Relaxed structures: amorphous SiO2/HfO2 with an oxide layer of 75% Cs and 25% Ba

Each slab has the added oxide between SiO2 below and HfO2 above. Learned potentials melted, quenched and relaxed it. DFT then relaxed only its middle, for up to 12 steps.

A slab (Ba2Cs6Hf24O101Si24), relaxed in r2SCAN:
157
Lattice="10.5 0 0 0 10.5 0 0 0 30" pbc="T T F"
O 7.592 0.254 5.107
O 5.003 0.852 5.097
O 8.409 8.034 5.112
O 10.147 10.115 5.333
O 2.281 0.068 5.383
O 4.732 4.597 5.547
O 7.334 5.437 5.484
Si 8.635 9.6 5.635
O 6.743 2.852 5.653
Si 6.46 1.243 5.767
O 2.041 4.934 5.821
Si 3.574 0.929 5.896
O 3.147 2.494 5.85
O 9.927 5.965 5.917
Si 8.407 6.592 5.943
Si 6.264 4.363 6.102
Si 3.355 4.049 6.235
Si 0.918 10.482 6.282
Si 0.693 5.272 6.688
O 0.814 1.424 7.004
O 8.428 9.501 7.244
O 3.861 0.274 7.371
O 6.341 0.931 7.36
O 0.218 3.897 7.353
O 7.872 6.981 7.435
O 0.94 9.397 7.486
O 5.873 8.886 7.551
O 6.105 4.55 7.734
O 3.555 4.084 7.861
O 1.153 6.205 7.916
Si 7.405 8.448 7.939
Si 5.293 10.36 8.012
Si 0.314 2.493 8.094
O 9.287 2.164 8.487
Si 4.897 4.13 8.775
Si 0.705 9.408 9.069
Si 1.344 6.656 9.415
O 1.171 2.576 9.507
O 7.68 8.562 9.522
O 5.015 5.543 9.574
O 0.404 7.923 9.6
O 9.918 10.171 9.611
O 5.246 10.425 9.639
O 2.878 7.05 9.731
O 2.013 10.082 9.717
Si 8.546 2.04 9.945
O 4.902 2.987 9.876
O 7.385 3.135 10.097
O 7.861 0.615 10.329
Si 8.587 9.643 10.439
O 0.837 5.553 10.486
Si 4.043 6.295 10.571
Si 0.717 2.477 11.093
O 9.611 2.502 11.102
Si 6.064 3.076 11.087
Si 5.14 0.259 11.243
O 4.988 7.334 11.328
Si 2.13 10.358 11.303
O 3.293 5.218 11.533
O 3.577 0.461 11.604
Ba 7.662 6.432 11.585
O 1.158 1.075 11.768
O 5.859 1.609 11.772
Si 1.699 5.216 11.831
O 8.763 8.895 11.797
O 1.812 8.966 12.033
O 1.263 3.669 12.106
O 6.114 4.295 12.072
O 5.581 9.587 12.279
Si 5.141 8.089 12.794
O 1.495 6.399 12.924
Si 2.013 7.966 13.325
O 3.67 7.949 13.503
O 6.305 7.392 13.594
O 1.269 8.504 14.574
Cs 4.662 4.92 14.789
Cs 8.757 9.336 14.761
Cs 2.965 0.795 14.859
Cs 6.266 1.617 17.007
Cs 1.1 3.534 16.955
Cs 6.489 7.423 17.064
Ba 0.885 8.922 17.133
O 3.621 0.18 17.301
O 9.608 0.346 17.318
O 4.134 3.734 17.321
O 9.338 7.398 17.386
O 7.752 9.215 19.131
Hf 3.66 0.145 19.234
Hf 9.216 0.378 19.221
O 10.454 2.349 19.172
Hf 3.842 4.056 19.211
O 10.37 5.401 19.179
O 2.563 5.708 19.197
O 5.098 5.844 19.172
O 4.996 8.929 19.244
O 2.812 2.136 19.293
O 7.884 2.173 19.254
O 7.835 5.512 19.261
Hf 9.184 7.242 19.336
O 2.432 8.921 19.268
O 10.258 9.07 19.325
Hf 9.192 3.855 19.784
Hf 3.871 7.344 19.82
O 5.402 0.716 20.119
O 5.434 3.684 20.428
Hf 6.47 5.627 20.735
Hf 6.54 9.116 20.688
O 0.102 0.45 20.834
Hf 1.335 2.129 20.752
Hf 6.634 2.08 20.839
Hf 1.218 5.564 20.792
Hf 1.107 9.111 20.841
O 0.084 7.265 20.926
O 7.802 7.393 21.096
O 2.601 0.284 21.183
O 0.069 3.844 21.223
O 2.623 3.921 21.181
O 5.317 7.347 21.197
O 7.76 0.317 21.261
O 7.82 3.885 21.311
O 2.557 7.32 21.323
O 1.428 2.102 22.905
O 6.677 2.105 22.916
O 1.426 5.606 22.909
O 6.673 5.608 22.922
O 1.424 9.097 22.905
O 6.671 9.101 22.918
O 3.957 2.101 23.106
O 9.204 2.103 23.11
O 3.956 5.601 23.103
O 9.202 5.603 23.11
O 3.953 9.099 23.111
O 9.2 9.098 23.114
Hf 2.844 0.349 23.388
Hf 8.092 0.35 23.399
Hf 2.842 3.85 23.387
Hf 8.09 3.851 23.402
Hf 2.839 7.349 23.39
Hf 8.086 7.351 23.404
Hf 0.182 2.099 24.493
Hf 5.427 2.099 24.5
Hf 0.176 5.599 24.495
Hf 5.421 5.6 24.503
Hf 0.18 9.097 24.495
Hf 5.425 9.099 24.503
O 1.475 0.347 24.859
O 4.28 0.351 24.922
O 6.722 0.352 24.871
O 9.535 0.351 24.922
O 1.475 3.846 24.862
O 6.721 3.848 24.877
O 4.278 3.853 24.919
O 9.534 3.853 24.924
O 4.278 7.347 24.922
O 9.533 7.347 24.926
O 1.475 7.352 24.869
O 6.721 7.355 24.882

A slab (Ba2Cs6Hf24O101Si24), relaxed in r2SCAN:
157
Lattice="10.5 0 0 0 10.5 0 0 0 31" pbc="T T F"
O 1.678 7.81 5.476
O 2.26 10.498 5.709
O 1.025 2.388 5.919
O 9.948 6.637 5.941
O 1.518 5.007 5.974
O 4.038 8.484 6.128
O 7.526 5.428 6.247
Si 2.509 8.99 6.234
Si 1.042 6.544 6.258
Si 2.102 1.363 6.584
O 3.497 2.172 6.574
O 5.747 3.474 6.649
O 5.216 6.1 6.609
O 5.687 0.768 6.734
Si 0.705 3.779 6.694
O 9.637 4.157 6.667
Si 9.001 5.64 6.796
Si 6.244 4.941 7.095
Si 4.938 7.596 7.137
Si 4.978 2.168 7.189
O 6.199 8.6 7.409
O 2.074 9.091 7.787
O 1.365 6.654 7.857
Si 6.011 10.142 7.875
O 1.629 1.094 8.133
O 0.963 3.523 8.296
O 8.922 6.267 8.288
O 7.383 0.137 8.543
O 4.189 7.248 8.505
O 9.574 1.588 8.592
O 6.573 4.87 8.702
O 4.911 2.234 8.832
Si 1.471 7.997 8.782
Si 0.591 2.062 8.936
O 4.709 10.22 8.901
O 10.448 8.305 9.209
Si 8.236 1.189 9.411
O 7.489 2.62 9.55
Si 9.426 7.052 9.594
Si 4.612 1.046 9.867
Si 3.826 6.873 10.006
Si 7.126 4.101 10.052
O 2.416 7.734 10.118
O 8.057 7.501 10.328
O 0.675 1.903 10.52
O 3.548 5.369 10.587
O 10.332 6.236 10.645
O 3.284 1.245 10.749
O 5.264 7.144 10.693
O 8.303 0.541 10.921
O 8.42 4.633 10.866
O 6.425 9.293 10.944
O 5.772 1.212 10.984
O 5.938 4.278 11.138
Si 6.688 7.743 11.139
Si 6.848 0.186 11.587
Si 4.522 4.719 11.752
Si 9.716 5.171 11.75
O 0.344 4.01 11.943
Si 0.391 2.384 12.077
Si 3.324 1.812 12.295
O 3.911 3.345 12.378
Cs 0.101 9.352 12.394
O 6.834 7.253 12.678
O 1.819 1.985 12.828
O 9.755 1.698 12.881
O 4.592 5.821 12.977
O 6.596 0.034 13.169
O 4.046 0.699 13.206
O 9.503 5.859 13.157
O 4.687 8.579 13.368
Si 5.447 7.123 13.605
Si 5.107 10.127 13.88
Cs 1.948 4.823 14.652
O 5.863 6.833 15.094
Cs 8.361 0.953 15.302
Ba 8.383 6.502 15.318
O 5.197 10.24 15.423
O 9.06 8.765 16.174
Cs 2.178 9.307 16.972
Cs 5.519 3.688 17.159
Ba 5.682 8.578 17.337
O 7.651 1.8 17.754
O 0.204 6.979 17.805
O 3.721 7.205 18.016
O 3.542 1.992 18.087
O 7.754 7.023 18.066
Hf 9.227 8.301 18.052
Cs 0.426 1.853 18.418
O 8.75 9.944 19.262
Hf 7.379 1.137 19.484
O 5.626 10.352 19.492
O 2.223 5.111 19.576
O 2.454 10.446 19.599
Hf 4.041 1.249 19.742
O 9.202 5.079 19.665
O 5.614 5.234 19.712
Hf 0.499 6.253 19.67
Hf 3.871 6.646 19.842
O 5.775 7.678 19.756
O 5.877 2.417 20.034
Hf 7.412 6.447 20.098
O 9.486 7.619 20.151
O 1.793 7.674 20.183
O 8.561 2.27 20.565
O 0.606 2.879 20.974
O 3.672 2.773 21.09
Hf 5.479 3.95 21.227
Hf 5.674 9.127 21.219
Hf 2.28 9.341 21.206
Hf 9.353 3.856 21.26
Hf 2.146 4.02 21.296
O 3.936 8.053 21.347
Hf 9.023 9.271 21.261
O 7.428 7.893 21.542
O 4.015 0.03 21.729
O 7.389 4.974 21.652
O 3.914 5.268 21.73
O 0.462 5.378 21.711
O 0.366 10.063 21.663
O 7.391 10.472 21.652
O 2.169 4.047 23.379
O 5.671 4.047 23.38
O 9.172 4.048 23.382
O 2.171 9.297 23.368
O 5.668 9.299 23.368
O 9.171 9.302 23.366
O 2.17 1.323 23.562
O 5.67 1.323 23.566
O 9.17 1.328 23.564
O 2.171 6.571 23.573
O 5.672 6.571 23.572
O 9.171 6.574 23.562
Hf 0.42 0.208 23.85
Hf 3.919 0.207 23.848
Hf 7.42 0.21 23.849
Hf 0.42 5.456 23.863
Hf 3.921 5.457 23.864
Hf 7.421 5.456 23.864
Hf 9.171 8.044 24.949
Hf 2.171 2.789 24.958
Hf 5.67 2.789 24.96
Hf 9.171 2.79 24.962
Hf 2.171 8.045 24.955
Hf 5.672 8.046 24.954
O 0.422 4.082 25.335
O 3.919 4.082 25.333
O 7.419 4.082 25.336
O 0.419 9.335 25.321
O 3.918 9.336 25.322
O 7.417 9.335 25.318
O 0.42 1.64 25.381
O 3.919 1.64 25.379
O 7.42 1.64 25.382
O 0.416 6.895 25.384
O 3.921 6.896 25.387
O 7.424 6.896 25.384

A slab (Ba2Cs6Hf24O101Si24), relaxed in r2SCAN:
157
Lattice="10.5 0 0 0 10.5 0 0 0 31" pbc="T T F"
O 0.426 2.668 5.488
O 3.056 2.138 5.61
O 5.72 2.302 5.553
O 8.345 2.953 5.64
O 6.562 4.777 6.119
Si 6.883 3.196 6.248
Si 9.728 3.36 6.348
Si 4.426 1.811 6.401
Si 1.737 2.535 6.444
O 4.343 6.039 6.443
O 10.031 4.957 6.474
O 3.531 8.483 6.521
O 1.696 6.511 6.622
O 4.562 0.267 6.777
Si 3.181 6.99 7.023
O 1.871 3.975 7.212
Si 5.746 5.693 7.168
Si 0.891 5.282 7.314
O 1.403 1.349 7.52
Si 4.098 9.515 7.644
O 6.633 6.939 7.655
O 4.299 2.592 7.824
O 6.863 2.815 7.843
O 9.836 2.84 7.903
O 9.449 0.381 8.378
Si 0.095 1.511 8.475
O 5.412 4.876 8.529
O 5.341 8.984 8.533
Si 5.512 3.273 8.643
O 3.284 7.019 8.658
O 7.892 8.933 8.705
O 2.936 9.624 8.796
O 0.522 5.616 8.852
Si 6.588 8.017 8.86
Si 2.779 8.233 9.616
Si 8.498 10.193 9.595
O 0.556 1.806 9.991
O 1.27 7.903 10.038
Si 0.651 6.405 10.241
O 6.164 7.287 10.24
O 7.592 0.764 10.265
O 5.627 3.211 10.274
Cs 8.575 3.639 10.388
O 9.646 6.642 10.763
O 9.254 9.291 10.807
O 3.69 8.121 10.963
O 4.401 5.47 11.09
Si 4.874 7.024 11.2
O 1.536 5.552 11.283
Si 1.007 1.888 11.569
O 2.643 2.118 11.626
Si 5.359 4.228 11.553
Si 9.28 7.955 11.681
O 0.374 3.34 12.112
O 6.665 5.043 12.213
O 7.903 7.503 12.398
O 0.56 0.677 12.461
Si 1.235 4.632 12.613
O 4.84 3.225 12.687
O 5.366 7.259 12.725
O 10.396 8.06 12.858
Si 3.342 2.646 13.042
Si 6.793 6.504 13.014
Ba 2.378 9.739 13.342
Cs 7.564 0.499 13.391
O 2.545 4.066 13.36
O 0.427 5.571 13.625
O 3.317 1.521 14.138
Si 0.271 7.109 14.175
O 7.035 6.37 14.581
O 1.51 7.816 14.844
O 9.53 6.927 15.19
Si 7.982 7.268 15.604
O 7.809 8.841 15.602
O 7.272 1.104 16.14
Cs 0.217 1.114 16.466
Cs 4.82 2.732 17.049
O 7.867 6.549 17.068
Cs 3.345 7.614 17.259
Hf 7.096 10.122 17.305
O 6.017 8.258 17.503
Ba 10.401 7.938 17.803
Cs 8.712 3.824 18.03
O 5.45 5.611 17.951
Si 6.506 6.832 18.034
O 1.588 9.881 18.126
O 8.85 10.143 18.259
O 5.637 0.391 18.441
O 6.916 6.739 19.594
O 0.595 6.381 19.675
O 0.466 3.619 19.814
O 6.692 3.788 19.822
O 3.657 3.791 19.943
O 3.486 6.29 19.938
O 3.662 8.927 19.941
Hf 1.845 10.034 20.049
Hf 5.285 5.209 20.096
O 0.007 8.87 20.072
O 7.091 9.4 20.204
Hf 5.176 10.294 20.277
Hf 9.002 10.251 20.319
Hf 1.89 5.03 20.378
O 3.27 0.944 20.466
O 8.537 1.668 20.668
O 0.39 0.808 20.762
O 5.59 1.428 21.397
Hf 10.437 2.647 21.414
Hf 3.777 2.553 21.523
Hf 7.106 2.839 21.486
Hf 0.106 7.439 21.52
Hf 3.602 7.623 21.548
Hf 7.16 7.744 21.495
O 5.429 6.543 21.632
O 8.812 6.655 21.555
O 1.84 6.3 21.946
O 1.888 8.928 21.906
O 1.873 3.517 21.959
O 8.853 3.775 22.047
O 5.301 3.919 21.999
O 5.249 9.047 22.004
O 8.839 9.171 22.036
O 0.093 7.862 23.645
O 3.594 7.863 23.646
O 7.098 7.858 23.648
O 0.093 2.611 23.656
O 3.595 2.611 23.652
O 7.103 2.609 23.656
O 0.091 5.136 23.848
O 3.593 5.135 23.849
O 7.096 5.135 23.848
O 0.093 10.389 23.839
O 3.597 10.389 23.842
O 7.096 10.386 23.837
Hf 1.841 4.021 24.138
Hf 5.344 4.023 24.14
Hf 8.843 4.018 24.142
Hf 1.843 9.275 24.126
Hf 5.345 9.272 24.129
Hf 8.844 9.268 24.125
Hf 0.093 1.354 25.235
Hf 3.596 1.358 25.234
Hf 7.097 1.351 25.235
Hf 0.092 6.61 25.231
Hf 3.591 6.611 25.232
Hf 7.094 6.608 25.234
O 1.845 2.648 25.609
O 5.343 2.649 25.609
O 8.845 2.646 25.617
O 1.84 7.902 25.598
O 5.34 7.903 25.604
O 8.844 7.901 25.604
O 1.844 0.207 25.654
O 5.348 0.207 25.658
O 8.842 0.202 25.655
O 1.841 5.461 25.662
O 5.343 5.463 25.661
O 8.841 5.459 25.665

A slab (Ba2Cs6Hf24O101Si24), relaxed in r2SCAN:
157
Lattice="10.5 0 0 0 10.5 0 0 0 30" pbc="T T F"
O 8.34 2.939 5.012
O 9.342 5.638 5.251
O 2.795 9.296 5.442
O 4.373 0.968 5.6
O 0.444 3.66 5.61
O 0.24 7.899 5.575
Si 9.357 4.074 5.698
O 2.63 5.498 5.716
O 7.881 7.636 5.972
O 5.598 9.187 6.022
O 5.832 3.13 6.14
Si 9.432 7.019 6.119
Si 4.148 9.952 6.147
O 2.979 3.093 6.217
Si 1.805 4.212 6.342
O 5.072 6.774 6.31
Si 1.552 8.604 6.315
Si 4.413 2.364 6.448
Si 7.42 2.819 6.42
Si 6.339 7.835 6.586
Si 3.541 6.37 6.765
O 8.438 3.956 7.096
O 2.469 7.542 7.179
O 0.802 9.751 7.178
O 7.462 1.465 7.353
O 9.897 6.681 7.659
O 3.784 10.035 7.74
O 1.189 4.68 7.799
O 4.423 2.023 8.037
O 3.766 5.393 8.039
O 6.7 7.83 8.164
Si 0.62 0.262 8.418
O 9.77 1.144 8.404
O 1.883 1.278 8.418
Si 3.447 0.871 8.601
Si 0.252 5.694 8.66
Si 8.202 1.289 8.808
O 7.656 10.273 9.129
O 4.109 7.764 9.166
O 1.413 6.746 9.281
Si 5.692 7.494 9.412
Si 4.351 5.065 9.576
O 5.779 5.882 9.704
O 0.598 9.837 9.771
O 9.828 5.578 9.995
Si 2.779 7.205 9.982
O 7.971 2.151 10.136
O 4.529 3.56 10.102
O 3.78 0.917 10.178
O 8.621 8.046 10.223
Si 7.601 9.267 10.39
O 3.357 5.82 10.645
O 6.154 8.517 10.587
O 2.515 8.445 10.999
Si 4.329 2.218 11.064
Si 9.373 6.83 11.063
Si 1 9.058 11.139
Si 7.412 1.437 11.517
O 5.828 1.652 11.496
O 0.17 7.739 11.556
O 7.764 10.329 11.637
O 8.63 6.284 12.317
O 1.017 10.114 12.343
O 3.537 2.394 12.392
O 8.021 2.173 12.791
Cs 6.293 4.767 12.846
O 0.242 2.183 12.881
Ba 4.015 0.049 13.492
Si 0.706 0.715 13.508
Si 9.329 2.142 13.786
Cs 0.711 5.141 13.762
O 9.667 0.525 14.176
O 1.868 0.665 14.561
Cs 8.112 8.361 14.85
O 9.225 3.19 14.923
O 5.765 5.082 15.5
O 5.01 0.38 15.678
O 4.59 7.898 16.422
Cs 3.326 2.866 16.482
O 0.816 7.021 16.496
Cs 0.132 0.069 17.049
Cs 7.405 2.572 17.032
Hf 5.677 6.143 16.986
Hf 4.982 9.818 17.264
Hf 2.644 7.423 17.406
O 3.615 5.675 17.501
O 7.77 6.304 17.54
O 6.89 9.604 17.647
O 2.822 9.399 17.906
Hf 9.977 6.623 18.013
O 5.771 4.744 18.603
O 4.588 0.647 18.748
O 9.404 8.296 18.655
O 1.898 1.565 18.857
O 1.427 6.987 18.97
O 9.415 4.957 19.122
O 4.309 7.495 19.164
O 8.831 0.686 19.253
O 2.587 4.065 19.547
Hf 7.809 9.378 19.463
Hf 3.988 5.502 19.622
Hf 7.318 5.687 19.659
Hf 2.896 10.476 19.662
O 6.996 7.555 19.865
Si 2.089 2.646 20.059
O 0.967 9.819 20.388
O 6.049 9.683 20.576
O 0.609 2.682 20.733
Ba 5.923 1.763 20.837
Hf 9.876 0.769 20.909
O 5.564 5.805 20.876
Hf 1.496 7.705 20.904
O 3.181 1.94 21.043
Hf 9.986 4.435 21.048
Hf 5.215 7.924 21.026
O 0.358 6.161 21.245
O 3.358 9.158 21.208
O 8.665 2.496 21.349
O 3.095 6.425 21.253
O 8.734 9.669 21.336
O 8.313 5.551 21.358
O 1.685 0.743 22.968
O 6.936 0.743 22.958
O 1.685 4.242 22.967
O 6.937 4.241 22.957
O 1.687 7.741 22.968
O 6.938 7.741 22.957
O 4.211 0.737 23.162
O 9.463 0.737 23.159
O 4.211 4.237 23.162
O 9.464 4.239 23.157
O 4.212 7.736 23.161
O 9.465 7.739 23.155
Hf 8.35 2.488 23.442
Hf 8.35 5.988 23.442
Hf 8.351 9.487 23.442
Hf 3.098 2.488 23.454
Hf 3.098 5.987 23.454
Hf 3.099 9.487 23.453
Hf 5.687 0.736 24.544
Hf 0.433 4.237 24.55
Hf 5.687 4.236 24.544
Hf 0.433 7.737 24.549
Hf 5.687 7.736 24.543
Hf 0.433 0.736 24.55
O 1.728 2.49 24.927
O 6.98 2.49 24.914
O 1.727 5.987 24.925
O 6.98 5.989 24.913
O 1.728 9.489 24.924
O 6.979 9.489 24.912
O 4.541 2.486 24.975
O 9.787 2.487 24.97
O 4.54 5.987 24.975
O 9.786 5.988 24.971
O 4.54 9.486 24.975
O 9.786 9.486 24.972

A slab (Ba2Cs6Hf24O101Si24), relaxed in r2SCAN:
157
Lattice="10.5 0 0 0 10.5 0 0 0 30" pbc="T T F"
O 6.88 1.986 5.199
O 9.453 3.037 5.188
O 0.9 5.006 5.292
O 8.8 5.603 5.413
O 7.811 8.13 5.434
O 8.746 0.333 5.572
O 3.539 5.602 5.59
O 6.226 5.941 5.692
Si 8.409 1.913 5.774
Si 9.922 4.499 5.808
O 1.839 7.519 5.802
O 4.389 0.881 5.851
O 4.967 3.49 5.897
Si 7.684 6.596 6.035
Si 5.539 1.998 6.121
Si 2.026 5.938 6.056
O 10.185 8.838 6.121
O 2.057 10.131 6.103
Si 4.941 5.082 6.208
Si 8.664 9.329 6.182
Si 1.22 8.806 6.545
Si 3.386 0.126 6.892
O 8.416 2.32 7.346
O 10.035 4.465 7.437
O 7.998 6.759 7.649
O 3.985 9.291 7.578
O 5.978 1.661 7.667
O 1.813 5.718 7.656
O 8.048 9.364 7.702
O 4.933 5.23 7.812
O 3.024 1.074 8.136
O 1.68 3.224 8.234
O 1.264 8.725 8.167
Si 0.859 4.606 8.351
O 5.887 7.891 8.361
Si 7.259 2.281 8.461
Si 7.469 8.053 8.501
Si 4.512 8.521 8.879
O 6.733 3.747 8.959
Si 2.739 2.346 9.066
Si 5.217 4.341 9.111
O 4.129 3.167 9.307
O 3.314 7.551 9.327
Si 1.842 8.231 9.566
O 7.767 1.503 9.752
O 0.568 4.769 9.95
O 7.84 8.037 10.065
O 4.87 9.433 10.188
O 0.932 7.148 10.277
O 5.223 5.287 10.403
O 2.186 1.945 10.504
O 1.938 9.483 10.577
O 10.076 1.851 10.991
Si 1.2 5.763 11.108
Si 8.55 1.308 11.206
O 8.743 10.189 11.321
Cs 8.327 4.654 11.359
O 2.765 5.518 11.412
Si 7.976 8.82 11.489
Si 1.045 2.04 11.704
Si 4.361 5.731 11.725
Si 4.886 8.892 11.725
O 4.635 7.328 11.868
O 6.475 9.068 12.184
Si 1.989 9.687 12.189
O 7.739 1.951 12.389
O 0.317 6.059 12.438
O 8.885 7.853 12.41
O 3.641 9.606 12.534
O 1.433 0.65 12.566
O 1.157 3.344 12.554
Cs 4.698 2.143 12.703
O 1.064 8.561 12.937
O 4.951 5.038 13.006
Si 10.331 7.462 13.207
Ba 6.883 6.63 14.213
O 9.9 7.196 14.687
Cs 2.539 4.688 14.75
Cs 7.179 0.659 15.239
O 5.903 8.429 15.426
O 4.834 2.57 15.821
O 3.528 10.097 16.21
Cs 9.899 3.548 16.308
O 6.154 5.599 16.29
Hf 4.407 8.389 16.62
O 3.086 6.905 16.737
Cs 0.597 9.851 16.671
O 2.224 2.525 16.879
Hf 3.779 1.356 17.06
Hf 5.55 3.98 17.088
O 7.3 2.958 17.222
O 3.661 4.427 18.274
O 5.154 8.434 18.411
O 5.348 1.554 18.51
Hf 2.352 6.211 18.462
Ba 7.185 6.812 18.491
O 0.325 1.724 18.593
O 1.084 7.789 18.604
O 0.899 4.739 18.686
O 2.936 1.072 18.887
Hf 1.992 2.867 18.956
O 6.192 4.496 18.965
Hf 7.167 2.441 19.192
O 8.25 0.808 19.451
O 8.799 3.418 19.932
O 9.207 6.601 19.894
O 3.582 6.499 19.956
Hf 9.96 1.292 20.267
Hf 4.731 4.693 20.328
Hf 0.099 7.981 20.292
Hf 4.39 1.05 20.388
Hf 10.141 4.784 20.369
Hf 4.672 8.377 20.439
O 3.46 3.016 20.471
O 3.361 9.777 20.602
O 0.291 9.972 20.67
O 0.764 3.002 20.806
O 5.944 6.481 20.835
O 5.902 9.977 20.808
O 6.006 2.809 20.853
O 1.042 6.355 20.901
O 4.83 1.194 22.483
O 10.079 1.191 22.479
O 4.829 4.691 22.483
O 10.078 4.686 22.475
O 4.829 8.191 22.482
O 10.077 8.19 22.475
O 2.11 1.19 22.674
O 7.359 1.196 22.677
O 2.109 4.693 22.67
O 7.358 4.694 22.676
O 2.108 8.191 22.675
O 7.358 8.195 22.682
Hf 0.994 2.941 22.956
Hf 6.244 2.944 22.966
Hf 0.996 6.44 22.957
Hf 6.246 6.444 22.967
Hf 0.996 9.941 22.958
Hf 6.247 9.945 22.965
Hf 3.582 1.191 24.066
Hf 8.833 1.193 24.065
Hf 3.58 4.691 24.066
Hf 8.834 4.691 24.064
Hf 3.582 8.19 24.067
Hf 8.836 8.191 24.066
O 4.88 2.941 24.442
O 10.132 2.942 24.435
O 4.88 6.442 24.441
O 10.132 6.439 24.432
O 4.88 9.941 24.438
O 10.132 9.936 24.434
O 2.437 2.943 24.482
O 7.688 2.944 24.49
O 2.437 6.441 24.487
O 7.69 6.442 24.493
O 2.438 9.942 24.488
O 7.69 9.947 24.492

A slab (Ba2Cs6Hf24O101Si24), relaxed in r2SCAN:
157
Lattice="10.5 0 0 0 10.5 0 0 0 31" pbc="T T F"
O 8.882 0.385 5.345
O 0.942 1.291 5.439
O 3.593 0.827 5.572
O 0.524 9.231 5.568
O 6.196 0.616 5.657
O 0.556 6.672 5.8
Si 10.387 0.167 5.925
O 7.774 2.646 6.138
O 2.601 3.229 6.08
Si 7.65 1.052 6.191
Si 2.325 1.642 6.181
O 9.667 4.363 6.296
O 2.803 8.039 6.304
Si 1.197 8.036 6.42
O 5.389 7.23 6.487
Si 4.857 0.524 6.556
O 7.023 5.058 6.561
Si 8.195 3.984 6.917
O 4.294 5.002 6.892
Si 0.125 5.529 6.866
Si 5.708 5.776 7.149
Si 4.173 8.086 7.165
Si 2.924 4.26 7.296
O 4.696 9.592 7.257
O 10.269 0.291 7.535
O 1.544 5.079 7.526
O 7.701 0.554 7.743
O 2.305 1.253 7.784
O 4.858 1.587 7.814
O 9.619 6.216 7.96
O 0.794 8.129 8.018
O 8.791 8.791 8.44
Si 8.999 10.402 8.445
O 8.339 3.732 8.514
Si 3.509 1.893 8.691
O 3.242 3.494 8.701
O 5.988 5.991 8.736
O 3.883 7.493 8.659
Si 9.894 7.629 8.696
Si 4.888 6.684 9.706
O 9.202 0.523 9.913
Si 8.328 3.753 10.116
O 3.706 1.421 10.212
O 9.901 7.47 10.323
O 9.858 3.676 10.538
O 4.127 5.527 10.516
Cs 1.436 10.011 10.519
O 7.562 2.429 10.7
O 7.508 5.017 10.668
O 5.976 7.304 10.8
O 1.354 5.248 11.011
Si 8.242 1.047 11.133
O 1.685 2.662 11.154
O 2.56 7.737 11.408
Si 0.638 3.871 11.54
Si 3.16 2.144 11.629
Si 6.865 6.151 11.605
O 7.272 10.311 11.591
Si 9.612 7.501 11.946
O 4.133 3.402 12.045
Si 1.862 6.46 11.979
Si 4.237 5.007 12.057
O 8.163 6.805 12.336
O 9.44 9.002 12.503
O 9.049 1.03 12.583
O 5.744 5.466 12.599
O 0.393 6.87 12.716
O 3.059 1.071 12.772
O 3.042 5.689 12.939
Cs 4.716 9.249 12.902
Si 8.27 10.064 12.96
O 0.238 3.804 13.053
O 7.442 9.814 14.255
Ba 1.042 1.73 14.414
Cs 9.479 5.266 15.104
O 10.167 10.098 15.731
O 1.695 3.71 16.082
Cs 4.273 4.621 16.169
Cs 2.568 8.298 16.321
Ba 8.205 8.484 16.447
Cs 7.243 1.812 16.556
O 2.126 0.791 16.779
O 10.203 2.22 16.808
O 6.73 6.329 16.896
O 10.399 7.473 17.201
Si 0.775 3.354 17.321
Hf 0.123 0.341 17.397
O 10.361 4.565 17.842
O 4.458 2.369 18.312
O 4.34 10.01 18.385
O 8.942 0.326 18.51
Hf 3.031 0.984 18.502
O 2.315 6.257 18.468
O 1.542 2.713 18.698
Hf 0.292 6.337 18.663
Hf 6.682 6.175 18.781
O 1.392 10.001 18.889
O 7.326 4.024 18.958
O 7.352 8.335 18.971
O 5.029 4.933 19.285
O 8.791 6.192 19.317
O 5.063 7.474 19.367
O 6.441 0.956 19.549
Hf 5.673 3.005 19.721
Hf 5.661 9.411 19.698
Hf 3.558 6.224 19.94
O 0.163 7.673 20.302
Hf 8.408 0.881 20.385
O 9.787 2.433 20.514
Hf 8.701 4.357 20.526
O 0.19 4.778 20.599
Hf 8.634 7.983 20.583
O 2.588 1.068 20.687
Hf 1.267 3.114 20.686
Hf 1.222 9.364 20.716
O 2.873 4.442 20.821
O 2.821 7.984 20.842
O 9.778 9.89 20.905
O 7.234 6.245 21.047
O 7.281 2.783 21.076
O 7.249 9.59 21.07
O 4.78 2.715 21.81
O 4.766 9.748 21.789
O 4.701 6.226 21.994
Hf 3.625 0.984 22.538
O 8.13 0.95 22.616
O 8.241 4.487 22.574
O 8.218 7.935 22.612
O 2.248 2.735 22.664
Hf 3.702 4.513 22.718
Hf 3.694 7.942 22.714
O 2.261 9.745 22.664
O 2.412 6.226 22.819
Hf 6.647 2.726 22.977
Hf 6.646 6.229 22.977
Hf 6.647 9.727 22.98
O 5.756 0.977 23.602
O 10.232 2.717 23.633
O 5.758 4.477 23.595
O 10.231 6.223 23.636
O 5.756 7.977 23.604
O 10.23 9.721 23.645
Hf 9.168 0.975 24.35
Hf 9.17 4.475 24.337
Hf 9.168 7.975 24.346
O 2.809 0.973 24.523
O 2.811 4.477 24.522
O 2.813 7.975 24.533
Hf 1.482 2.722 24.57
Hf 1.483 6.223 24.572
Hf 1.483 9.721 24.575
O 7.954 2.725 24.696
O 7.952 6.219 24.692
O 7.952 9.721 24.703
O 0.443 0.975 25.419
O 0.443 4.47 25.41
O 0.442 7.969 25.417
